Relaxed structures: C2/m TaTe2(20-1) on P63/mmc V2AlC(0001)

3 cells of TaTe2(20-1) on 16 of V2AlC(0001), with [132] along [11-20]; the film is strained by +4.6% and +3.1% in the plane and −3.2% along its normal. The learned potential PET-MAD placed the film on the substrate, for up to three pairs of terminations. DFT then relaxed up to 6 Å on each side of the interface, with the rest of the substrate held and the rest of the film rigid, and the same atoms of each slab alone.

The interface (32 Al, 32 C, 18 Ta, 36 Te and 64 V atoms), relaxed in r2SCAN+rVV10:
182
Lattice="11.5189 0 0 -5.7595 9.9757 0 0 0 38.4" pbc="T T F"
Al 0.002 1.667 7.413
Al 2.881 1.667 7.413
Al 5.761 1.667 7.413
Al 8.641 1.667 7.413
Al -1.438 4.161 7.413
Al 1.441 4.161 7.413
Al 4.321 4.161 7.413
Al 7.201 4.161 7.413
Al -2.878 6.655 7.413
Al 0.001 6.655 7.413
Al 2.881 6.655 7.413
Al 5.761 6.655 7.413
Al -4.318 9.149 7.413
Al -1.438 9.149 7.413
Al 1.441 9.149 7.413
Al 4.321 9.149 7.413
V 1.441 0.833 9.617
V 4.32 0.833 9.617
V 7.2 0.833 9.617
V 10.08 0.833 9.617
V 0.001 3.327 9.617
V 2.881 3.327 9.617
V 5.76 3.327 9.617
V 8.64 3.327 9.617
V -1.439 5.821 9.617
V 1.441 5.821 9.617
V 4.32 5.821 9.617
V 7.2 5.821 9.617
V -2.879 8.315 9.617
V 0.001 8.315 9.617
V 2.881 8.315 9.617
V 5.76 8.315 9.617
C 0 0.004 10.741
C 2.88 0.004 10.741
C 5.76 0.004 10.741
C 8.639 0.004 10.741
C -1.44 2.497 10.741
C 1.44 2.497 10.741
C 4.32 2.497 10.741
C 7.199 2.497 10.741
C -2.88 4.991 10.741
C 0 4.991 10.741
C 2.88 4.991 10.741
C 5.76 4.991 10.741
C -4.319 7.485 10.741
C -1.44 7.485 10.741
C 1.44 7.485 10.741
C 4.32 7.485 10.741
V 0 1.665 11.873
V 2.88 1.665 11.873
V 5.76 1.665 11.873
V 8.64 1.665 11.873
V -1.44 4.159 11.873
V 1.44 4.159 11.873
V 4.32 4.159 11.873
V 7.2 4.159 11.873
V -2.879 6.653 11.873
V 0 6.653 11.873
V 2.88 6.653 11.873
V 5.76 6.653 11.873
V -4.319 9.147 11.873
V -1.44 9.147 11.873
V 1.44 9.147 11.873
V 4.32 9.147 11.873
Al 1.44 0.831 14.021
Al 4.32 0.831 14.021
Al 7.199 0.831 14.021
Al 10.079 0.831 14.021
Al 0 3.325 14.021
Al 2.88 3.325 14.021
Al 5.76 3.325 14.021
Al 8.639 3.325 14.021
Al -1.44 5.819 14.021
Al 1.44 5.819 14.021
Al 4.32 5.819 14.021
Al 7.199 5.819 14.021
Al -2.88 8.313 14.021
Al 0 8.313 14.021
Al 2.88 8.313 14.021
Al 5.76 8.313 14.021
V -0.013 1.67 16.163
V 2.882 1.659 16.17
V 5.755 1.658 16.184
V 8.639 1.665 16.179
V -1.441 4.149 16.172
V 7.199 4.149 16.18
V 1.434 4.157 16.173
V 4.317 4.152 16.188
V 5.756 6.648 16.176
V -2.876 6.655 16.172
V -0.004 6.655 16.176
V 2.87 6.652 16.186
V -4.314 9.146 16.164
V -1.439 9.146 16.177
V 1.432 9.145 16.182
V 4.31 9.15 16.17
C 11.508 0.003 17.291
C 1.436 2.5 17.3
C 4.318 2.498 17.322
C 7.198 2.498 17.324
C 10.077 2.492 17.326
C 0.004 4.98 17.311
C 2.877 4.987 17.309
C 5.753 4.987 17.311
C 8.635 4.978 17.307
C -1.441 7.491 17.317
C 1.442 7.477 17.32
C 4.314 7.479 17.299
C 7.194 7.477 17.307
C -2.871 9.97 17.312
C -0.008 9.972 17.33
C 2.885 9.974 17.32
V 1.436 0.83 18.331
V -1.439 5.814 18.345
V 4.315 0.843 18.388
V 7.206 0.83 18.366
V 10.086 0.837 18.43
V -0.003 3.315 18.423
V 2.872 3.336 18.394
V 5.758 3.337 18.416
V 8.651 3.318 18.437
V 1.448 5.809 18.408
V 4.309 5.821 18.413
V 7.192 5.808 18.383
V -2.892 8.307 18.38
V 0.012 8.302 18.384
V 2.888 8.304 18.408
V 5.747 8.314 18.363
Te 0.374 1.456 20.601
Te 8.358 1.467 20.631
Te -1.402 4.531 20.603
Te 6.503 4.643 20.723
Te 4.421 8.219 20.701
Te 2.292 4.613 20.758
Te 4.414 1.498 20.985
Te -3.342 7.998 20.989
Te 0.641 7.999 20.974
Ta 1.978 0.478 22.527
Ta 4.46 4.208 22.547
Ta -1.461 6.41 22.531
Ta 3.02 6.697 22.545
Ta 6.735 0.544 22.567
Ta 10.152 0.649 22.631
Ta 0.133 3.362 22.603
Ta 8.536 3.43 22.627
Ta 5.878 6.686 22.555
Te -1.406 9.14 23.679
Te 2.462 2.624 24.085
Te 0.656 5.766 24.072
Te 6.294 2.611 24.232
Te 2.551 9.087 24.218
Te 8.132 5.75 24.265
Te 6.196 9.116 24.261
Te 10.088 2.472 24.674
Te 4.436 5.861 24.713
Te 4.231 1.313 27.319
Te 2.311 4.638 27.319
Te 0.392 7.963 27.319
Te 0.577 1.415 27.367
Te -1.343 4.74 27.367
Te -3.263 8.066 27.367
Te 8.141 1.353 27.821
Te 6.221 4.679 27.821
Te 4.301 8.004 27.821
Ta 5.849 0.03 29.156
Ta 2.363 0.231 29.21
Ta 3.929 3.355 29.156
Ta 0.443 3.556 29.21
Ta 2.009 6.68 29.156
Ta -1.477 6.881 29.21
Ta 10.442 0.468 29.255
Ta 8.522 3.793 29.255
Ta 6.602 7.118 29.255
Te 6.221 2.461 30.618
Te 4.301 5.786 30.618
Te 2.381 9.112 30.618
Te 2.292 2.408 31.053
Te -1.422 2.488 31.109
Te 0.372 5.733 31.053
Te -3.341 5.813 31.109
Te -5.261 9.138 31.109
Te -1.548 9.058 31.053

The strained slab of C2/m TaTe2(20-1) alone (18 Ta and 36 Te atoms), relaxed in r2SCAN+rVV10:
54
Lattice="11.5189 0 0 -5.7595 9.9757 0 0 0 24" pbc="T T F"
Te 4.555 8.129 6.686
Te 0.642 1.399 6.839
Te -3.234 8.113 6.835
Te -1.268 4.779 6.883
Te 8.512 1.472 6.958
Te 6.533 4.913 6.959
Te 2.622 4.785 7.329
Te 0.687 8.131 7.306
Te 4.501 1.451 7.386
Ta 10.478 0.035 8.742
Ta 0.345 3.438 8.698
Ta 8.383 3.68 8.748
Ta -1.612 6.854 8.699
Ta 3.006 7.241 8.737
Ta 6.268 7.346 8.74
Ta 2.201 0.121 8.765
Ta 6.818 0.518 8.784
Ta 4.879 3.901 8.786
Te 0.707 5.915 10.112
Te 2.587 2.57 10.172
Te -1.249 9.218 10.187
Te -1.318 2.441 10.521
Te -3.316 5.894 10.505
Te 6.507 2.594 10.6
Te 4.588 5.967 10.625
Te 2.701 9.242 10.633
Te -5.128 9.201 10.779
Te 4.375 1.403 13.469
Te 0.72 1.506 13.516
Te 2.455 4.729 13.469
Te -1.2 4.831 13.516
Te 0.535 8.054 13.469
Te -3.119 8.156 13.516
Te 8.284 1.444 13.971
Te 6.365 4.769 13.971
Te 4.445 8.095 13.971
Ta 5.993 0.121 15.305
Ta 4.073 3.446 15.305
Ta 2.153 6.771 15.305
Ta 2.506 0.322 15.359
Ta 10.585 0.559 15.405
Ta 0.587 3.647 15.359
Ta 8.665 3.884 15.405
Ta -1.333 6.972 15.359
Ta 6.745 7.209 15.405
Te 6.364 2.552 16.767
Te 4.444 5.877 16.767
Te 2.525 9.202 16.767
Te 2.435 2.498 17.202
Te 0.515 5.824 17.202
Te -1.404 9.149 17.202
Te -1.278 2.578 17.259
Te -3.198 5.904 17.259
Te -5.118 9.229 17.259
